Relaxed structures: Fd-3m ZnAl2S4(111) on P63/mmc MoTe2(0001)

2 cells of ZnAl2S4(111) on 8 of MoTe2(0001), with [1-10] along [11-20]; the film is strained by +0.5% and +0.5% in the plane and −0.2% along its normal. The learned potential PET-MAD placed the film on the substrate, for up to three pairs of terminations. DFT then relaxed up to 6 Å on each side of the interface, with the rest of the substrate held and the rest of the film rigid, and the same atoms of each slab alone.

The interface (32 Al, 32 Mo, 64 S, 64 Te and 16 Zn atoms), relaxed in r2SCAN+rVV10:
208
Lattice="7.0916 0 0 0 12.2831 0 0 0 64" pbc="T T F"
Te 1.768 1.024 7.52
Te 5.314 1.024 7.52
Te 3.541 4.094 7.52
Te 7.087 4.094 7.52
Te 1.768 7.165 7.52
Te 5.314 7.165 7.52
Te 3.541 10.236 7.52
Te 7.087 10.236 7.52
Mo 3.539 2.048 9.31
Mo 7.085 2.048 9.31
Mo 1.766 5.119 9.31
Mo 5.312 5.119 9.31
Mo 3.539 8.19 9.31
Mo 7.085 8.19 9.31
Mo 1.766 11.26 9.31
Mo 5.312 11.26 9.31
Te 1.767 1.024 11.103
Te 5.313 1.024 11.103
Te 3.54 4.094 11.103
Te 7.086 4.094 11.103
Te 1.767 7.165 11.103
Te 5.313 7.165 11.103
Te 3.54 10.236 11.103
Te 7.086 10.236 11.103
Te 0 2.047 14.581
Te 3.546 2.047 14.581
Te 1.773 5.118 14.581
Te 5.319 5.118 14.581
Te 0 8.189 14.581
Te 3.546 8.189 14.581
Te 1.773 11.259 14.581
Te 5.319 11.259 14.581
Mo 1.773 1.024 16.377
Mo 5.319 1.024 16.377
Mo 0 4.094 16.377
Mo 3.546 4.094 16.377
Mo 1.773 7.165 16.377
Mo 5.319 7.165 16.377
Mo 0 10.236 16.377
Mo 3.546 10.236 16.377
Te 0 2.047 18.172
Te 3.546 2.047 18.172
Te 1.773 5.118 18.172
Te 5.319 5.118 18.172
Te 0 8.189 18.172
Te 3.546 8.189 18.172
Te 1.773 11.259 18.172
Te 5.319 11.259 18.172
Te 1.773 1.024 21.701
Te 5.319 1.024 21.701
Te 0 4.094 21.701
Te 3.546 4.094 21.701
Te 1.773 7.165 21.701
Te 5.319 7.165 21.701
Te 0 10.236 21.701
Te 3.546 10.236 21.701
Mo 0 2.047 23.496
Mo 3.546 2.047 23.496
Mo 1.773 5.118 23.496
Mo 5.319 5.118 23.496
Mo 0 8.189 23.496
Mo 3.546 8.189 23.496
Mo 1.773 11.259 23.496
Mo 5.319 11.259 23.496
Te 1.773 1.024 25.292
Te 5.319 1.024 25.292
Te 0 4.094 25.292
Te 3.546 4.094 25.292
Te 1.773 7.165 25.292
Te 5.319 7.165 25.292
Te 0 10.236 25.292
Te 3.546 10.236 25.292
Te 3.537 2.013 28.806
Te 7.083 1.997 28.802
Te 1.777 5.071 28.777
Te 5.298 5.071 28.777
Te 3.537 8.19 28.784
Te 7.083 8.185 28.785
Te 1.764 11.249 28.809
Te 5.311 11.249 28.81
Mo 1.776 1.002 30.612
Mo 5.298 1.002 30.612
Mo 3.537 4.049 30.596
Mo 7.084 4.059 30.558
Mo 1.765 7.127 30.553
Mo 5.309 7.128 30.552
Mo 3.537 10.233 30.602
Mo 7.083 10.229 30.6
Te 3.537 8.159 32.332
Te 3.537 2.02 32.434
Te 7.083 2.028 32.382
Te 1.736 5.097 32.352
Te 5.338 5.097 32.35
Te 7.083 8.13 32.351
Te 1.761 11.243 32.427
Te 5.312 11.243 32.427
Al 7.075 6.108 34.495
Zn 3.53 8.248 35.203
S 1.932 0.921 35.517
S 5.127 0.921 35.517
S 3.53 10.396 35.52
Zn 7.075 1.881 35.577
S 3.53 4.102 35.689
S 7.076 4.186 35.666
S 1.651 7.065 35.668
S 5.409 7.065 35.668
S 7.075 10.174 35.65
Al 3.529 2.006 36.894
Al 1.749 11.244 36.88
Al 5.31 11.243 36.88
Al 1.825 5.027 37.066
Al 5.234 5.027 37.066
Al 7.075 8.275 37.064
S 3.529 12.248 38.234
S 7.075 6.118 38.263
S 1.892 3.082 38.396
S 5.165 3.083 38.398
S 3.529 5.986 38.423
S 1.647 9.282 38.392
S 5.41 9.281 38.39
S 7.075 12.091 38.35
Zn 7.075 1.975 39.162
Zn 3.529 8.196 39.173
Al 3.529 4.063 39.872
Al 7.074 10.204 39.872
Zn 7.076 6.112 40.596
Zn 3.53 12.254 40.596
S 3.524 2.168 41.364
S 1.885 5.007 41.363
S 5.175 5.014 41.367
S 7.07 8.31 41.364
S 5.43 11.149 41.363
S 1.629 11.156 41.367
S 7.074 2.014 41.471
S 3.529 8.155 41.471
Al 5.301 3.038 42.75
Al 1.756 9.18 42.75
Al 1.756 3.039 42.751
Al 3.528 6.109 42.75
Al 5.302 9.181 42.751
Al 7.074 12.251 42.75
S 3.53 4.063 44.028
S 7.076 10.205 44.028
S 1.624 1.071 44.133
S 5.426 1.063 44.134
S 7.076 3.909 44.134
S 1.881 7.205 44.134
S 5.17 7.213 44.133
S 3.53 10.051 44.134
Zn 7.069 6.108 44.903
Zn 3.523 12.249 44.903
Al 7.074 2.015 45.626
Al 3.529 8.157 45.626
Zn 3.53 4.065 46.35
Zn 7.076 10.207 46.35
S 7.07 0.121 47.118
S 1.629 2.967 47.12
S 5.43 2.96 47.117
S 3.524 6.263 47.118
S 1.885 9.101 47.117
S 5.175 9.108 47.12
S 7.074 6.108 47.224
S 3.529 12.25 47.224
Al 1.756 0.991 48.504
Al 5.302 0.992 48.505
Al 7.074 4.062 48.504
Al 1.756 7.133 48.505
Al 5.301 7.133 48.504
Al 3.528 10.204 48.504
S 7.076 2.016 49.782
S 3.53 8.158 49.782
S 3.53 1.862 49.888
S 1.624 5.166 49.887
S 5.426 5.158 49.888
S 7.076 8.004 49.888
S 1.881 11.299 49.888
S 5.17 11.307 49.887
Zn 3.523 4.061 50.657
Zn 7.069 10.202 50.657
Al 7.074 6.11 51.38
Al 3.529 12.251 51.38
Zn 7.073 1.969 52.06
Zn 3.528 8.226 52.075
S 7.075 4.173 52.823
S 1.626 7.1 52.828
S 5.43 7.099 52.828
S 1.848 0.893 52.855
S 5.208 0.89 52.856
S 3.527 10.371 52.883
S 3.527 4.054 53.033
S 7.075 10.209 52.996
Al 3.529 1.844 54.167
Al 1.66 5.189 54.164
Al 5.399 5.187 54.162
Al 7.074 8.185 54.353
Al 1.755 11.179 54.393
Al 5.303 11.175 54.396
S 7.074 6.085 55.523
S 1.808 3.102 55.637
S 5.249 3.101 55.633
S 3.533 6.068 55.631
S 3.528 12.274 55.569
Zn 3.522 8.449 55.655
S 5.501 9.242 55.741
S 1.547 9.251 55.742
S 7.074 11.967 55.786
Zn 7.074 1.794 55.853
Al 3.529 4.098 56.489

The strained slab of Fd-3m ZnAl2S4(111) alone (32 Al, 64 S and 16 Zn atoms), relaxed in r2SCAN+rVV10:
112
Lattice="7.0916 0 0 0 12.2831 0 0 0 35.84" pbc="T T F"
Al 7.071 6.062 7.082
Zn 3.525 8.364 7.659
S 1.956 0.918 7.793
S 5.09 0.918 7.793
S 3.523 10.47 7.758
Zn 7.069 1.706 7.929
S 7.07 4.083 7.887
S 1.703 7.067 7.872
S 5.346 7.067 7.871
S 3.525 4.083 8.008
S 7.069 10.17 7.961
Al 1.746 11.264 9.147
Al 5.3 11.265 9.147
Al 3.523 1.978 9.186
Al 1.848 4.973 9.371
Al 5.201 4.974 9.371
Al 7.069 8.323 9.37
S 7.071 6.108 10.497
S 3.523 12.233 10.542
S 1.88 3.065 10.707
S 5.166 3.066 10.709
S 3.524 5.99 10.71
S 1.656 9.267 10.684
S 5.39 9.268 10.681
S 7.069 12.077 10.653
Zn 7.069 1.947 11.469
Zn 3.524 8.19 11.483
Al 3.523 4.052 12.165
Al 7.069 10.194 12.165
Zn 7.07 6.102 12.889
Zn 3.524 12.243 12.889
S 3.518 2.158 13.656
S 1.879 4.997 13.655
S 5.169 5.004 13.659
S 7.064 8.299 13.656
S 1.623 11.145 13.659
S 5.425 11.138 13.655
S 7.069 2.003 13.763
S 3.523 8.145 13.763
Al 1.75 3.028 15.043
Al 5.295 3.028 15.042
Al 3.522 6.099 15.043
Al 1.75 9.169 15.042
Al 5.296 9.17 15.043
Al 7.068 12.241 15.043
S 3.524 4.053 16.32
S 7.07 10.194 16.32
S 1.618 1.061 16.426
S 5.42 1.053 16.426
S 7.07 3.899 16.427
S 1.875 7.194 16.426
S 5.164 7.202 16.426
S 3.525 10.04 16.427
Zn 7.063 6.097 17.195
Zn 3.517 12.239 17.195
Al 7.069 2.005 17.919
Al 3.523 8.146 17.919
Zn 3.524 4.054 18.642
Zn 7.07 10.196 18.642
S 7.064 0.111 19.41
S 5.425 2.949 19.409
S 1.623 2.956 19.413
S 3.518 6.252 19.41
S 1.879 9.091 19.409
S 5.169 9.098 19.413
S 7.069 6.098 19.517
S 3.523 12.239 19.517
Al 1.75 0.981 20.796
Al 5.296 0.981 20.797
Al 7.068 4.052 20.796
Al 1.75 7.123 20.797
Al 5.295 7.122 20.796
Al 3.522 10.193 20.796
S 7.07 2.006 22.074
S 3.524 8.147 22.074
S 3.525 1.852 22.18
S 5.42 5.147 22.18
S 1.618 5.155 22.18
S 7.07 7.993 22.18
S 1.875 11.289 22.18
S 5.164 11.297 22.18
Zn 3.517 4.05 22.949
Zn 7.063 10.191 22.949
Al 7.069 6.099 23.672
Al 3.523 12.241 23.672
Zn 7.067 1.959 24.352
Zn 3.522 8.215 24.367
S 1.842 0.883 25.148
S 5.202 0.88 25.149
S 7.069 4.162 25.115
S 1.621 7.089 25.12
S 5.424 7.089 25.12
S 3.522 10.36 25.175
S 3.521 4.044 25.326
S 7.069 10.199 25.289
Al 3.523 1.833 26.46
Al 1.655 5.179 26.456
Al 5.393 5.177 26.455
Al 7.068 8.174 26.646
Al 1.749 11.168 26.686
Al 5.297 11.164 26.688
S 7.068 6.075 27.815
S 1.802 3.092 27.929
S 5.243 3.09 27.926
S 3.527 6.058 27.924
Zn 3.516 8.439 27.948
S 3.522 12.264 27.861
S 1.541 9.24 28.035
S 5.495 9.231 28.033
Zn 7.068 1.783 28.146
S 7.068 11.956 28.079
Al 3.523 4.087 28.781
